Relaxed structures from a DFT study of a free-standing 1.34 nm thick (110) film of Mo (Im-3m); 6 atomic layers

They can include metastable forms, forms that only their symmetry keeps from distorting, and reference structures, such as a clean host or a free molecule. Many lattices were held, and may come from another functional.

A film (6 Mo atoms), relaxed in PBEsol:
6
Lattice="2.7315 0 0 -0.9105 2.5753 0 0 0 26.2" pbc="T T F"
Mo 0.91 1.288 7.695
Mo 0 0 9.786
Mo 0.91 1.288 11.998
Mo 0 0 14.202
Mo 0.91 1.288 16.414
Mo 0 0 18.505

A film (6 Mo atoms), relaxed in r2SCAN:
6
Lattice="2.7315 0 0 -0.9105 2.5753 0 0 0 26.2" pbc="T T F"
Mo 0.91 1.288 7.613
Mo 0 0 9.736
Mo 0.91 1.288 11.981
Mo 0 0 14.219
Mo 0.91 1.288 16.464
Mo 0 0 18.587
